Relaxed crystal structures

Ga20Nb4SiO40 (C2/m), relaxed in r2SCAN:
{"group": "C2/m", "cell": {"a": 12.335, "b": 15.046, "c": 9.62, "beta": 124.96}, "sites": [["Si", "2a", 0, 0, 0], ["Nb", "4g", 0, 0.2067, 0], ["Nb", "4g", 0, 0.3903, 0], ["Ga", "4i", 0.2353, 0, 0.6281], ["Ga", "8j", 0.233, 0.1989, 0.6243], ["Ga", "8j", 0.2447, 0.4026, 0.6428], ["Ga", "4i", 0.4654, 0, 0.2888], ["Ga", "8j", 0.4614, 0.2002, 0.2985], ["Ga", "8j", 0.4595, 0.4021, 0.2758], ["O", "4i", 0.1085, 0, 0.6874], ["O", "8j", 0.1063, 0.1962, 0.6845], ["O", "8j", 0.1067, 0.4018, 0.6807], ["O", "4i", 0.1574, 0, 0.2047], ["O", "8j", 0.1706, 0.2023, 0.2231], ["O", "8j", 0.1701, 0.3992, 0.2262], ["O", "4i", 0.3504, 0, 0.5367], ["O", "8j", 0.3552, 0.2005, 0.5405], ["O", "8j", 0.3573, 0.4003, 0.5493], ["O", "4i", 0.4444, 0, 0.0854], ["O", "8j", 0.4306, 0.2003, 0.0901], ["O", "8j", 0.4461, 0.4098, 0.0753]]}

ZnGa19Nb4PO40 (P1), relaxed in r2SCAN:
{"group": "P1", "cell": {"a": 9.729, "b": 9.741, "c": 9.604, "alpha": 111.46, "beta": 111.28, "gamma": 101.26}, "sites": [["P", "1a", -0.0002, -0.0013, -0.001], ["Nb", "1a", 0.7924, 0.2061, -0.0003], ["Nb", "1a", 0.2046, 0.7967, -0.0005], ["Nb", "1a", 0.6093, 0.3912, 0.0008], ["Nb", "1a", 0.3875, 0.6095, -0.0005], ["Ga", "1a", 0.2351, 0.2327, 0.6251], ["Ga", "1a", 0.7643, 0.7653, 0.3701], ["Ga", "1a", 0.0346, 0.431, 0.6241], ["Ga", "1a", 0.4296, 0.0344, 0.6221], ["Ga", "1a", 0.9668, 0.568, 0.3758], ["Ga", "1a", 0.5689, 0.9671, 0.375], ["Ga", "1a", 0.8418, 0.6461, 0.6415], ["Ga", "1a", 0.6435, 0.8423, 0.6396], ["Ga", "1a", 0.1587, 0.3547, 0.3582], ["Ga", "1a", 0.353, 0.1571, 0.3591], ["Ga", "1a", 0.4658, 0.4655, 0.2896], ["Ga", "1a", 0.5344, 0.5357, 0.7119], ["Ga", "1a", 0.2591, 0.6617, 0.2982], ["Ga", "1a", 0.6609, 0.2599, 0.2976], ["Ga", "1a", 0.7407, 0.3405, 0.7037], ["Ga", "1a", 0.3375, 0.7388, 0.7015], ["Zn", "1a", 0.0541, 0.8558, 0.2713], ["Ga", "1a", 0.8642, 0.0536, 0.276], ["Ga", "1a", 0.9421, 0.1368, 0.7232], ["Ga", "1a", 0.1363, 0.9418, 0.7198], ["O", "1a", 0.1092, 0.1099, 0.689], ["O", "1a", 0.8853, 0.8908, 0.3149], ["O", "1a", 0.9125, 0.3038, 0.6887], ["O", "1a", 0.3052, 0.9129, 0.6901], ["O", "1a", 0.0925, 0.6925, 0.3232], ["O", "1a", 0.6976, 0.0886, 0.3116], ["O", "1a", 0.7071, 0.5117, 0.6849], ["O", "1a", 0.5097, 0.7071, 0.6831], ["O", "1a", 0.2943, 0.4903, 0.317], ["O", "1a", 0.4906, 0.2944, 0.3189], ["O", "1a", 0.1532, 0.154, 0.1962], ["O", "1a", 0.8463, 0.849, 0.799], ["O", "1a", 0.9665, 0.3682, 0.223], ["O", "1a", 0.3733, 0.9696, 0.2217], ["O", "1a", 0.0318, 0.6276, 0.7766], ["O", "1a", 0.627, 0.0323, 0.7771], ["O", "1a", 0.7694, 0.5675, 0.2284], ["O", "1a", 0.5652, 0.7691, 0.2269], ["O", "1a", 0.229, 0.4288, 0.7728], ["O", "1a", 0.4318, 0.2307, 0.7757], ["O", "1a", 0.3502, 0.3525, 0.5337], ["O", "1a", 0.6503, 0.6509, 0.4667], ["O", "1a", 0.1551, 0.5538, 0.5424], ["O", "1a", 0.5597, 0.1565, 0.5411], ["O", "1a", 0.8447, 0.443, 0.46], ["O", "1a", 0.4441, 0.8457, 0.4595], ["O", "1a", 0.9559, 0.7569, 0.5514], ["O", "1a", 0.7566, 0.9577, 0.5512], ["O", "1a", 0.0434, 0.2412, 0.4486], ["O", "1a", 0.2491, 0.05, 0.4549], ["O", "1a", 0.4438, 0.4451, 0.0856], ["O", "1a", 0.5545, 0.5558, 0.9154], ["O", "1a", 0.2282, 0.6326, 0.0892], ["O", "1a", 0.6286, 0.2305, 0.0885], ["O", "1a", 0.7697, 0.3708, 0.9122], ["O", "1a", 0.3689, 0.7683, 0.9105], ["O", "1a", 0.0314, 0.8636, 0.0634], ["O", "1a", 0.8605, 0.0322, 0.0711], ["O", "1a", 0.9667, 0.14, 0.9277], ["O", "1a", 0.1403, 0.9696, 0.9249]]}

Ga20Nb4PO39N (P1), relaxed in r2SCAN:
{"group": "P1", "cell": {"a": 9.726, "b": 9.722, "c": 9.611, "alpha": 111.31, "beta": 111.33, "gamma": 101.34}, "sites": [["P", "1a", -0.0004, -0.0058, 0.0021], ["Nb", "1a", 0.7932, 0.2061, -0.0002], ["Nb", "1a", 0.1995, 0.7963, 0.0016], ["Nb", "1a", 0.6087, 0.3913, 0.0001], ["Nb", "1a", 0.3882, 0.6118, -0.0003], ["Ga", "1a", 0.2352, 0.2343, 0.627], ["Ga", "1a", 0.7647, 0.7649, 0.3724], ["Ga", "1a", 0.0345, 0.4313, 0.6238], ["Ga", "1a", 0.4307, 0.0339, 0.623], ["Ga", "1a", 0.966, 0.5683, 0.376], ["Ga", "1a", 0.5688, 0.9667, 0.3747], ["Ga", "1a", 0.8428, 0.6461, 0.6431], ["Ga", "1a", 0.6441, 0.8418, 0.6403], ["Ga", "1a", 0.159, 0.3557, 0.3585], ["Ga", "1a", 0.3518, 0.1552, 0.3556], ["Ga", "1a", 0.4656, 0.4658, 0.2889], ["Ga", "1a", 0.5343, 0.5343, 0.7109], ["Ga", "1a", 0.2595, 0.6622, 0.298], ["Ga", "1a", 0.66, 0.2596, 0.2965], ["Ga", "1a", 0.7399, 0.3391, 0.7029], ["Ga", "1a", 0.3388, 0.7392, 0.7037], ["Ga", "1a", 0.0532, 0.8582, 0.2676], ["Ga", "1a", 0.864, 0.0562, 0.2766], ["Ga", "1a", 0.9429, 0.1373, 0.726], ["Ga", "1a", 0.1376, 0.9424, 0.7227], ["O", "1a", 0.1093, 0.11, 0.6898], ["O", "1a", 0.8934, 0.8932, 0.3183], ["O", "1a", 0.9118, 0.3028, 0.6879], ["O", "1a", 0.3034, 0.9111, 0.6872], ["O", "1a", 0.09, 0.6991, 0.3184], ["O", "1a", 0.6996, 0.09, 0.3142], ["O", "1a", 0.7059, 0.5096, 0.6822], ["O", "1a", 0.5089, 0.7053, 0.6812], ["O", "1a", 0.295, 0.492, 0.3183], ["O", "1a", 0.4906, 0.2949, 0.3188], ["O", "1a", 0.1542, 0.1571, 0.1992], ["O", "1a", 0.8445, 0.8473, 0.798], ["O", "1a", 0.9677, 0.3722, 0.2223], ["O", "1a", 0.3782, 0.9712, 0.2229], ["O", "1a", 0.033, 0.6258, 0.7721], ["O", "1a", 0.6268, 0.0318, 0.7772], ["O", "1a", 0.7707, 0.5694, 0.2271], ["O", "1a", 0.5691, 0.7702, 0.2272], ["O", "1a", 0.2297, 0.4301, 0.7729], ["O", "1a", 0.4308, 0.2293, 0.7734], ["O", "1a", 0.3498, 0.3495, 0.5337], ["O", "1a", 0.6507, 0.6505, 0.4661], ["O", "1a", 0.1556, 0.5552, 0.5391], ["O", "1a", 0.5572, 0.1553, 0.5415], ["O", "1a", 0.8444, 0.4425, 0.4577], ["O", "1a", 0.4439, 0.8453, 0.4596], ["O", "1a", 0.9564, 0.7576, 0.5506], ["O", "1a", 0.7574, 0.9576, 0.5506], ["O", "1a", 0.0437, 0.2422, 0.4495], ["O", "1a", 0.2421, 0.043, 0.4505], ["O", "1a", 0.4445, 0.445, 0.0854], ["O", "1a", 0.5546, 0.5556, 0.9145], ["O", "1a", 0.2281, 0.6313, 0.0896], ["O", "1a", 0.6286, 0.2307, 0.0881], ["O", "1a", 0.7688, 0.3707, 0.9113], ["O", "1a", 0.3703, 0.7699, 0.9114], ["N", "1a", 0.0346, 0.8572, 0.0691], ["O", "1a", 0.8582, 0.034, 0.0726], ["O", "1a", 0.9652, 0.1398, 0.9285], ["O", "1a", 0.1397, 0.9696, 0.9257]]}

BeGa19Nb4PO40 (P1), relaxed in r2SCAN:
{"group": "P1", "cell": {"a": 9.674, "b": 9.685, "c": 9.572, "alpha": 111.3, "beta": 111.24, "gamma": 101.36}, "sites": [["P", "1a", 0.0003, -0.0043, 0.0048], ["Nb", "1a", 0.7927, 0.2054, -0.0002], ["Nb", "1a", 0.2008, 0.7943, 0.0031], ["Nb", "1a", 0.6072, 0.3894, -0.0001], ["Nb", "1a", 0.3871, 0.6093, 0.0003], ["Ga", "1a", 0.2326, 0.2316, 0.6229], ["Ga", "1a", 0.7716, 0.7689, 0.3702], ["Ga", "1a", 0.0328, 0.4319, 0.6225], ["Ga", "1a", 0.4273, 0.0321, 0.6191], ["Ga", "1a", 0.9701, 0.576, 0.3734], ["Ga", "1a", 0.5701, 0.9656, 0.3748], ["Ga", "1a", 0.8404, 0.6438, 0.6393], ["Ga", "1a", 0.6452, 0.8413, 0.6406], ["Ga", "1a", 0.158, 0.3571, 0.3579], ["Ga", "1a", 0.3485, 0.1527, 0.3552], ["Ga", "1a", 0.4648, 0.4669, 0.2912], ["Ga", "1a", 0.533, 0.5335, 0.7114], ["Ga", "1a", 0.2531, 0.6668, 0.2986], ["Ga", "1a", 0.6612, 0.258, 0.2978], ["Ga", "1a", 0.7382, 0.3384, 0.7025], ["Ga", "1a", 0.3393, 0.7406, 0.7055], ["Be", "1a", 0.0665, 0.8719, 0.3067], ["Ga", "1a", 0.8694, 0.0492, 0.2775], ["Ga", "1a", 0.9433, 0.1389, 0.7273], ["Ga", "1a", 0.1381, 0.9439, 0.7258], ["O", "1a", 0.1112, 0.1122, 0.6933], ["O", "1a", 0.9104, 0.8902, 0.3183], ["O", "1a", 0.9113, 0.3034, 0.6879], ["O", "1a", 0.3054, 0.9139, 0.6916], ["O", "1a", 0.0887, 0.716, 0.3194], ["O", "1a", 0.7023, 0.0866, 0.313], ["O", "1a", 0.7048, 0.5093, 0.6823], ["O", "1a", 0.5104, 0.707, 0.6852], ["O", "1a", 0.2938, 0.4966, 0.3206], ["O", "1a", 0.4894, 0.2932, 0.318], ["O", "1a", 0.1537, 0.1573, 0.1975], ["O", "1a", 0.847, 0.8462, 0.8041], ["O", "1a", 0.9685, 0.3763, 0.2215], ["O", "1a", 0.3757, 0.9684, 0.2219], ["O", "1a", 0.0308, 0.6274, 0.7773], ["O", "1a", 0.6274, 0.0321, 0.7762], ["O", "1a", 0.7682, 0.567, 0.2273], ["O", "1a", 0.5723, 0.7704, 0.226], ["O", "1a", 0.229, 0.4308, 0.7715], ["O", "1a", 0.43, 0.2291, 0.7708], ["O", "1a", 0.3485, 0.3489, 0.5323], ["O", "1a", 0.6508, 0.6514, 0.4676], ["O", "1a", 0.1546, 0.5584, 0.5399], ["O", "1a", 0.5556, 0.1541, 0.5393], ["O", "1a", 0.844, 0.4432, 0.4594], ["O", "1a", 0.4445, 0.8451, 0.459], ["O", "1a", 0.9575, 0.7589, 0.5525], ["O", "1a", 0.76, 0.9572, 0.5505], ["O", "1a", 0.0431, 0.2429, 0.4485], ["O", "1a", 0.2341, 0.0363, 0.4439], ["O", "1a", 0.4415, 0.4432, 0.0851], ["O", "1a", 0.5542, 0.5553, 0.9156], ["O", "1a", 0.2258, 0.6278, 0.0885], ["O", "1a", 0.627, 0.2277, 0.0875], ["O", "1a", 0.7688, 0.3706, 0.9118], ["O", "1a", 0.367, 0.7702, 0.913], ["O", "1a", 0.0369, 0.869, 0.0823], ["O", "1a", 0.8601, 0.033, 0.0734], ["O", "1a", 0.9662, 0.1395, 0.929], ["O", "1a", 0.1402, 0.9681, 0.9294]]}

ZnGa23Nb5PO48 (P1), relaxed in r2SCAN:
{"group": "P1", "cell": {"a": 7.652, "b": 18.148, "c": 9.108, "alpha": 119.78, "beta": 103.55, "gamma": 53.7}, "sites": [["P", "1a", -0.0005, -0.0029, 0.0007], ["Nb", "1a", -0.0055, 0.1644, -0.0024], ["Nb", "1a", -0.002, 0.3435, -0.0026], ["Nb", "1a", -0.0013, 0.4935, -0.0016], ["Nb", "1a", 0.0028, 0.6739, 0.0033], ["Nb", "1a", 0.0021, 0.8262, 0.0043], ["Ga", "1a", 0.1544, 0.1331, 0.3564], ["Ga", "1a", 0.1616, 0.3016, 0.365], ["Ga", "1a", 0.1668, 0.4673, 0.3695], ["Ga", "1a", 0.1531, 0.6374, 0.3728], ["Ga", "1a", 0.1573, 0.8054, 0.3833], ["Ga", "1a", 0.1502, 0.9698, 0.3606], ["Ga", "1a", 0.8391, 0.8671, 0.6466], ["Ga", "1a", 0.8398, 0.6963, 0.6294], ["Ga", "1a", 0.8461, 0.5302, 0.6316], ["Ga", "1a", 0.8479, 0.3585, 0.6184], ["Ga", "1a", 0.8453, 0.1956, 0.6202], ["Ga", "1a", 0.846, 0.0293, 0.6411], ["Zn", "1a", 0.6397, 0.2409, 0.2734], ["Ga", "1a", 0.6362, 0.4114, 0.2827], ["Ga", "1a", 0.6234, 0.586, 0.3014], ["Ga", "1a", 0.6373, 0.7464, 0.2888], ["Ga", "1a", 0.6238, 0.9212, 0.3078], ["Ga", "1a", 0.6415, 0.079, 0.2775], ["Ga", "1a", 0.3549, 0.9221, 0.7218], ["Ga", "1a", 0.358, 0.0876, 0.7121], ["Ga", "1a", 0.3781, 0.2461, 0.6958], ["Ga", "1a", 0.3656, 0.4203, 0.7128], ["Ga", "1a", 0.3786, 0.5809, 0.7018], ["Ga", "1a", 0.3553, 0.7604, 0.7262], ["O", "1a", 0.5351, 0.2863, 0.6745], ["O", "1a", 0.5347, 0.4508, 0.6746], ["O", "1a", 0.5287, 0.6276, 0.6927], ["O", "1a", 0.5268, 0.7909, 0.6935], ["O", "1a", 0.5209, 0.9594, 0.7019], ["O", "1a", 0.5333, 0.1169, 0.6786], ["O", "1a", 0.468, 0.7171, 0.3303], ["O", "1a", 0.466, 0.5472, 0.3265], ["O", "1a", 0.4695, 0.3784, 0.3086], ["O", "1a", 0.4636, 0.2083, 0.3073], ["O", "1a", 0.4722, 0.0445, 0.3069], ["O", "1a", 0.4649, 0.8804, 0.3253], ["O", "1a", 0.1129, 0.0189, 0.1969], ["O", "1a", 0.1125, 0.1928, 0.2174], ["O", "1a", 0.1127, 0.3623, 0.222], ["O", "1a", 0.1099, 0.5289, 0.2255], ["O", "1a", 0.1176, 0.6964, 0.2315], ["O", "1a", 0.1153, 0.8587, 0.2287], ["O", "1a", 0.8944, 0.9727, 0.8003], ["O", "1a", 0.8815, 0.8059, 0.7836], ["O", "1a", 0.884, 0.642, 0.7808], ["O", "1a", 0.8807, 0.4726, 0.7742], ["O", "1a", 0.8859, 0.306, 0.7725], ["O", "1a", 0.8831, 0.139, 0.77], ["O", "1a", 0.1749, 0.0879, 0.5303], ["O", "1a", 0.1711, 0.2588, 0.5375], ["O", "1a", 0.1664, 0.4286, 0.544], ["O", "1a", 0.1659, 0.5951, 0.546], ["O", "1a", 0.1627, 0.7637, 0.5547], ["O", "1a", 0.1604, 0.9293, 0.5521], ["O", "1a", 0.8267, 0.9096, 0.4739], ["O", "1a", 0.8301, 0.7418, 0.463], ["O", "1a", 0.8313, 0.5743, 0.4608], ["O", "1a", 0.8348, 0.4058, 0.4532], ["O", "1a", 0.8484, 0.2334, 0.4513], ["O", "1a", 0.8363, 0.0693, 0.4485], ["O", "1a", 0.8298, 0.124, 0.0625], ["O", "1a", 0.7994, 0.3224, 0.0789], ["O", "1a", 0.7673, 0.4992, 0.0914], ["O", "1a", 0.801, 0.6557, 0.0865], ["O", "1a", 0.7777, 0.8288, 0.1005], ["O", "1a", 0.824, 0.988, 0.0734], ["O", "1a", 0.182, 0.0034, 0.9257], ["O", "1a", 0.1938, 0.1827, 0.9132], ["O", "1a", 0.229, 0.3375, 0.9049], ["O", "1a", 0.2, 0.5131, 0.9159], ["O", "1a", 0.2307, 0.6692, 0.9123], ["O", "1a", 0.1799, 0.8629, 0.9305]]}

BeGa23Nb5PO48 (P1), relaxed in r2SCAN:
{"group": "P1", "cell": {"a": 7.616, "b": 17.99, "c": 9.092, "alpha": 119.61, "beta": 103.28, "gamma": 53.83}, "sites": [["P", "1a", -0.0029, 0.0017, -0.0026], ["Nb", "1a", -0.003, 0.175, -0.0059], ["Nb", "1a", -0.0029, 0.3204, -0.0031], ["Nb", "1a", -0.0019, 0.4974, 0.0031], ["Nb", "1a", -0.0067, 0.6823, 0.01], ["Nb", "1a", -0.006, 0.8321, 0.0066], ["Ga", "1a", 0.1727, 0.1258, 0.3469], ["Ga", "1a", 0.1642, 0.3004, 0.3707], ["Ga", "1a", 0.1588, 0.4666, 0.3706], ["Ga", "1a", 0.154, 0.6385, 0.3752], ["Ga", "1a", 0.1513, 0.808, 0.3795], ["Ga", "1a", 0.1687, 0.9661, 0.3526], ["Ga", "1a", 0.842, 0.8679, 0.6398], ["Ga", "1a", 0.8389, 0.698, 0.631], ["Ga", "1a", 0.8411, 0.5325, 0.6359], ["Ga", "1a", 0.8475, 0.359, 0.6246], ["Ga", "1a", 0.8439, 0.1927, 0.6151], ["Ga", "1a", 0.8488, 0.028, 0.6303], ["Ga", "1a", 0.6482, 0.2351, 0.2747], ["Ga", "1a", 0.6245, 0.417, 0.2999], ["Ga", "1a", 0.6291, 0.5854, 0.2969], ["Ga", "1a", 0.6321, 0.7552, 0.2945], ["Be", "1a", 0.6274, 0.919, 0.2982], ["Ga", "1a", 0.6457, 0.0705, 0.278], ["Ga", "1a", 0.3526, 0.9238, 0.7225], ["Ga", "1a", 0.3745, 0.0773, 0.6869], ["Ga", "1a", 0.367, 0.2513, 0.707], ["Ga", "1a", 0.3617, 0.4218, 0.7169], ["Ga", "1a", 0.3732, 0.5838, 0.7081], ["Ga", "1a", 0.3518, 0.7626, 0.7272], ["O", "1a", 0.5296, 0.2879, 0.6791], ["O", "1a", 0.532, 0.4532, 0.6833], ["O", "1a", 0.5259, 0.6296, 0.6978], ["O", "1a", 0.5274, 0.7915, 0.6948], ["O", "1a", 0.5283, 0.9536, 0.691], ["O", "1a", 0.5357, 0.1197, 0.6787], ["O", "1a", 0.4703, 0.7174, 0.3258], ["O", "1a", 0.4675, 0.5494, 0.3298], ["O", "1a", 0.4735, 0.3707, 0.3133], ["O", "1a", 0.4772, 0.2047, 0.3104], ["O", "1a", 0.4869, 0.0329, 0.3084], ["O", "1a", 0.4823, 0.8853, 0.3193], ["O", "1a", 0.1055, 0.0226, 0.1924], ["O", "1a", 0.1169, 0.1937, 0.2205], ["O", "1a", 0.1108, 0.3598, 0.2268], ["O", "1a", 0.12, 0.5251, 0.2263], ["O", "1a", 0.1235, 0.6934, 0.2285], ["O", "1a", 0.1295, 0.857, 0.2226], ["O", "1a", 0.8923, 0.9775, 0.8016], ["O", "1a", 0.884, 0.8065, 0.7814], ["O", "1a", 0.883, 0.6431, 0.7844], ["O", "1a", 0.8804, 0.474, 0.7802], ["O", "1a", 0.8887, 0.3011, 0.7673], ["O", "1a", 0.8887, 0.1375, 0.7656], ["O", "1a", 0.1731, 0.0887, 0.5223], ["O", "1a", 0.1697, 0.2594, 0.5402], ["O", "1a", 0.1639, 0.4288, 0.5483], ["O", "1a", 0.1702, 0.5923, 0.5455], ["O", "1a", 0.1642, 0.7638, 0.5533], ["O", "1a", 0.1688, 0.928, 0.5469], ["O", "1a", 0.8267, 0.9097, 0.467], ["O", "1a", 0.835, 0.7393, 0.4603], ["O", "1a", 0.8315, 0.5744, 0.462], ["O", "1a", 0.826, 0.4093, 0.4633], ["O", "1a", 0.8394, 0.2345, 0.4452], ["O", "1a", 0.8432, 0.0673, 0.4448], ["O", "1a", 0.8171, 0.1342, 0.0675], ["O", "1a", 0.7568, 0.3305, 0.0863], ["O", "1a", 0.7899, 0.4934, 0.0897], ["O", "1a", 0.8019, 0.6537, 0.0897], ["O", "1a", 0.7814, 0.8364, 0.1216], ["O", "1a", 0.8173, 0.9919, 0.0712], ["O", "1a", 0.1788, 0.0085, 0.9262], ["O", "1a", 0.2341, 0.1654, 0.9], ["O", "1a", 0.2063, 0.346, 0.9145], ["O", "1a", 0.1945, 0.5135, 0.9216], ["O", "1a", 0.2247, 0.6739, 0.9178], ["O", "1a", 0.176, 0.8668, 0.9297]]}

BeGa23Nb5PO48 (P1), relaxed in r2SCAN:
{"group": "P1", "cell": {"a": 7.615, "b": 18.083, "c": 10.9, "alpha": 133.71, "beta": 110.96, "gamma": 53.64}, "sites": [["P", "1a", -0.002, -0.0045, -0.0007], ["Nb", "1a", -0.0068, 0.1657, -0.0026], ["Nb", "1a", -0.0047, 0.3442, -0.0034], ["Nb", "1a", -0.0026, 0.4949, -0.0004], ["Nb", "1a", -0.0034, 0.6783, 0.0068], ["Nb", "1a", -0.0016, 0.827, 0.006], ["Ga", "1a", 0.1753, 0.184, 0.3523], ["Ga", "1a", 0.1622, 0.3608, 0.3655], ["Ga", "1a", 0.1614, 0.5299, 0.3722], ["Ga", "1a", 0.1548, 0.6984, 0.3737], ["Ga", "1a", 0.1492, 0.8698, 0.3764], ["Ga", "1a", 0.1725, 0.023, 0.3532], ["Ga", "1a", 0.8403, 0.808, 0.6456], ["Ga", "1a", 0.8404, 0.6342, 0.6289], ["Ga", "1a", 0.8491, 0.4661, 0.628], ["Ga", "1a", 0.8465, 0.2955, 0.6176], ["Ga", "1a", 0.8447, 0.1302, 0.6183], ["Ga", "1a", 0.8434, 0.9686, 0.6325], ["Ga", "1a", 0.6467, 0.2819, 0.2772], ["Ga", "1a", 0.6362, 0.4595, 0.287], ["Ga", "1a", 0.6193, 0.6406, 0.3047], ["Ga", "1a", 0.6326, 0.8041, 0.2954], ["Be", "1a", 0.6349, 0.9655, 0.298], ["Ga", "1a", 0.6437, 0.1168, 0.2781], ["Ga", "1a", 0.3537, 0.8777, 0.7259], ["Ga", "1a", 0.3588, 0.041, 0.7166], ["Ga", "1a", 0.3794, 0.1918, 0.6891], ["Ga", "1a", 0.3617, 0.3736, 0.7137], ["Ga", "1a", 0.3782, 0.5316, 0.703], ["Ga", "1a", 0.3549, 0.7137, 0.7238], ["O", "1a", 0.5338, 0.2326, 0.6742], ["O", "1a", 0.5333, 0.3951, 0.6715], ["O", "1a", 0.5295, 0.5733, 0.6863], ["O", "1a", 0.5271, 0.7405, 0.6952], ["O", "1a", 0.5221, 0.9115, 0.7079], ["O", "1a", 0.5331, 0.0659, 0.6854], ["O", "1a", 0.4679, 0.7775, 0.3364], ["O", "1a", 0.4687, 0.6022, 0.3314], ["O", "1a", 0.4809, 0.4197, 0.3061], ["O", "1a", 0.4752, 0.2544, 0.3054], ["O", "1a", 0.4882, 0.0821, 0.3062], ["O", "1a", 0.4839, 0.939, 0.3223], ["O", "1a", 0.1062, 0.0531, 0.195], ["O", "1a", 0.1201, 0.2263, 0.2188], ["O", "1a", 0.1158, 0.3971, 0.2216], ["O", "1a", 0.1198, 0.562, 0.2262], ["O", "1a", 0.1285, 0.7287, 0.2281], ["O", "1a", 0.1333, 0.8918, 0.22], ["O", "1a", 0.8923, 0.9417, 0.802], ["O", "1a", 0.8847, 0.7686, 0.7821], ["O", "1a", 0.8848, 0.6038, 0.7788], ["O", "1a", 0.8795, 0.4344, 0.773], ["O", "1a", 0.8843, 0.268, 0.7705], ["O", "1a", 0.879, 0.1032, 0.7754], ["O", "1a", 0.1671, 0.019, 0.5448], ["O", "1a", 0.1712, 0.1776, 0.5269], ["O", "1a", 0.1695, 0.3486, 0.5396], ["O", "1a", 0.1718, 0.5153, 0.5412], ["O", "1a", 0.1652, 0.6858, 0.5504], ["O", "1a", 0.1642, 0.8546, 0.5528], ["O", "1a", 0.8273, 0.9812, 0.4519], ["O", "1a", 0.8325, 0.8193, 0.4705], ["O", "1a", 0.8292, 0.6522, 0.4642], ["O", "1a", 0.8358, 0.4804, 0.4555], ["O", "1a", 0.8375, 0.3104, 0.4486], ["O", "1a", 0.8433, 0.1412, 0.4447], ["O", "1a", 0.8178, 0.1416, 0.0695], ["O", "1a", 0.7967, 0.3379, 0.0817], ["O", "1a", 0.7651, 0.5165, 0.0938], ["O", "1a", 0.801, 0.672, 0.0926], ["O", "1a", 0.7825, 0.8517, 0.1169], ["O", "1a", 0.8192, 0.0002, 0.0715], ["O", "1a", 0.1754, 0.9944, 0.9287], ["O", "1a", 0.1948, 0.1709, 0.9202], ["O", "1a", 0.2249, 0.3202, 0.8981], ["O", "1a", 0.1983, 0.4995, 0.9174], ["O", "1a", 0.2296, 0.6547, 0.9132], ["O", "1a", 0.1792, 0.8514, 0.9287]]}

BeGa23Nb5PO48 (P1), relaxed in r2SCAN:
{"group": "P1", "cell": {"a": 9.713, "b": 18.076, "c": 9.087, "alpha": 119.84, "beta": 109.67, "gamma": 39.2}, "sites": [["P", "1a", -0.0016, -0.0036, -0.0013], ["Nb", "1a", -0.0053, 0.1669, -0.0036], ["Nb", "1a", -0.004, 0.3452, -0.0026], ["Nb", "1a", -0.0017, 0.4952, 0.0006], ["Nb", "1a", -0.0056, 0.6793, 0.0071], ["Nb", "1a", -0.0051, 0.8288, 0.0065], ["Ga", "1a", 0.1698, 0.102, 0.3549], ["Ga", "1a", 0.1746, 0.2681, 0.3638], ["Ga", "1a", 0.1631, 0.4402, 0.3718], ["Ga", "1a", 0.1622, 0.6061, 0.3695], ["Ga", "1a", 0.1477, 0.7817, 0.3787], ["Ga", "1a", 0.1542, 0.9441, 0.3577], ["Ga", "1a", 0.8455, 0.89, 0.6374], ["Ga", "1a", 0.8361, 0.725, 0.6302], ["Ga", "1a", 0.8427, 0.5567, 0.6322], ["Ga", "1a", 0.8449, 0.3879, 0.6208], ["Ga", "1a", 0.8466, 0.22, 0.6216], ["Ga", "1a", 0.8466, 0.0523, 0.6309], ["Ga", "1a", 0.6459, 0.295, 0.2761], ["Ga", "1a", 0.6354, 0.4734, 0.2863], ["Ga", "1a", 0.6162, 0.654, 0.303], ["Ga", "1a", 0.6368, 0.8138, 0.2903], ["Be", "1a", 0.6265, 0.9804, 0.2985], ["Ga", "1a", 0.6438, 0.1306, 0.2809], ["Ga", "1a", 0.3524, 0.8643, 0.7232], ["Ga", "1a", 0.3585, 0.0271, 0.7081], ["Ga", "1a", 0.3781, 0.1825, 0.6946], ["Ga", "1a", 0.3643, 0.361, 0.7175], ["Ga", "1a", 0.3763, 0.5195, 0.705], ["Ga", "1a", 0.3555, 0.701, 0.725], ["O", "1a", 0.5364, 0.1987, 0.6832], ["O", "1a", 0.5349, 0.362, 0.6766], ["O", "1a", 0.5276, 0.538, 0.6861], ["O", "1a", 0.528, 0.7036, 0.6963], ["O", "1a", 0.5179, 0.8725, 0.6971], ["O", "1a", 0.5333, 0.0295, 0.6836], ["O", "1a", 0.4671, 0.8088, 0.3254], ["O", "1a", 0.465, 0.6374, 0.3309], ["O", "1a", 0.4812, 0.4552, 0.3055], ["O", "1a", 0.4772, 0.2914, 0.31], ["O", "1a", 0.4884, 0.1186, 0.3136], ["O", "1a", 0.4806, 0.9714, 0.3196], ["O", "1a", 0.1095, 0.0033, 0.1967], ["O", "1a", 0.1149, 0.1739, 0.2172], ["O", "1a", 0.1205, 0.3382, 0.2203], ["O", "1a", 0.1199, 0.5036, 0.2245], ["O", "1a", 0.1248, 0.6706, 0.2283], ["O", "1a", 0.1273, 0.8355, 0.2244], ["O", "1a", 0.8929, 0.9924, 0.8028], ["O", "1a", 0.88, 0.8266, 0.7827], ["O", "1a", 0.8818, 0.6619, 0.7803], ["O", "1a", 0.8835, 0.4917, 0.7753], ["O", "1a", 0.8817, 0.3269, 0.7703], ["O", "1a", 0.8868, 0.1562, 0.77], ["O", "1a", 0.1685, 0.0643, 0.5308], ["O", "1a", 0.1691, 0.2314, 0.537], ["O", "1a", 0.1704, 0.3979, 0.5434], ["O", "1a", 0.1714, 0.5633, 0.5433], ["O", "1a", 0.166, 0.7329, 0.552], ["O", "1a", 0.1653, 0.9004, 0.5496], ["O", "1a", 0.8274, 0.9373, 0.4668], ["O", "1a", 0.8345, 0.7655, 0.4602], ["O", "1a", 0.8287, 0.6029, 0.4609], ["O", "1a", 0.835, 0.433, 0.4539], ["O", "1a", 0.8374, 0.2632, 0.4474], ["O", "1a", 0.8415, 0.095, 0.4488], ["O", "1a", 0.8186, 0.1606, 0.069], ["O", "1a", 0.7947, 0.3588, 0.0795], ["O", "1a", 0.766, 0.5393, 0.0939], ["O", "1a", 0.7996, 0.6891, 0.0864], ["O", "1a", 0.7818, 0.8705, 0.1223], ["O", "1a", 0.8201, 0.0198, 0.0747], ["O", "1a", 0.1766, 0.9767, 0.9282], ["O", "1a", 0.1931, 0.1507, 0.9111], ["O", "1a", 0.2273, 0.2998, 0.904], ["O", "1a", 0.1986, 0.4816, 0.9195], ["O", "1a", 0.2272, 0.6333, 0.9152], ["O", "1a", 0.1788, 0.8339, 0.9304]]}
